Relaxed surfaces of InSbS (C2/m)

Miller indices refer to the conventional cell with roughly a = 12.8 Å, b = 4.0 Å, c = 8.2 Å, beta = 113.1°. A slab's termination, or an adsorbate's site, needn't be the most stable one. Unless it was free, the lattice is the bulk crystal's, which may come from another functional.

A (100) slab (6 In, 6 S and 6 Sb atoms), relaxed in r2SCAN+rVV10:
18
Lattice="4.0108 0 0 0 7.8922 0 0 0 28.6846" pbc="T T F"
S 0 6.841 7.191
Sb 2.005 2.686 7.748
In 2.005 5.466 7.925
In 0 7.828 9.568
Sb 0 2.714 9.795
S 2.005 6.444 10.327
S 2.005 1.435 12.777
Sb 0 5.162 13.313
In 0 0.041 13.521
In 2.005 2.431 15.163
Sb 2.005 5.202 15.371
S 0 1.037 15.907
S 0 3.92 18.358
Sb 2.005 7.65 18.889
In 2.005 2.536 19.117
In 0 4.898 20.76
Sb 0 7.678 20.936
S 2.005 3.523 21.494

A (100) slab (8 In, 8 S and 8 Sb atoms), relaxed in r2SCAN+rVV10 with the first 8 atoms held:
24
Lattice="4.0108 0 0 0 7.8922 0 0 0 34.27" pbc="T T F"
In 0 0.043 13.496
In 2.005 2.428 15.188
Sb 2.005 5.223 15.387
S 0 0.994 15.929
S 0 3.949 18.341
Sb 2.005 7.613 18.883
In 2.005 2.515 19.082
In 0 4.9 20.774
S 0 6.847 7.186
Sb 2.005 2.69 7.743
In 2.005 5.471 7.918
In 0 7.832 9.563
Sb 0 2.72 9.79
S 2.005 6.449 10.321
S 2.005 1.451 12.786
Sb 0 5.16 13.329
Sb 0 7.676 20.941
S 2.005 3.492 21.484
S 2.005 6.387 23.949
Sb 0 2.224 24.48
In 0 5.003 24.707
In 2.005 7.364 26.352
Sb 2.005 2.254 26.527
S 0 5.988 27.084
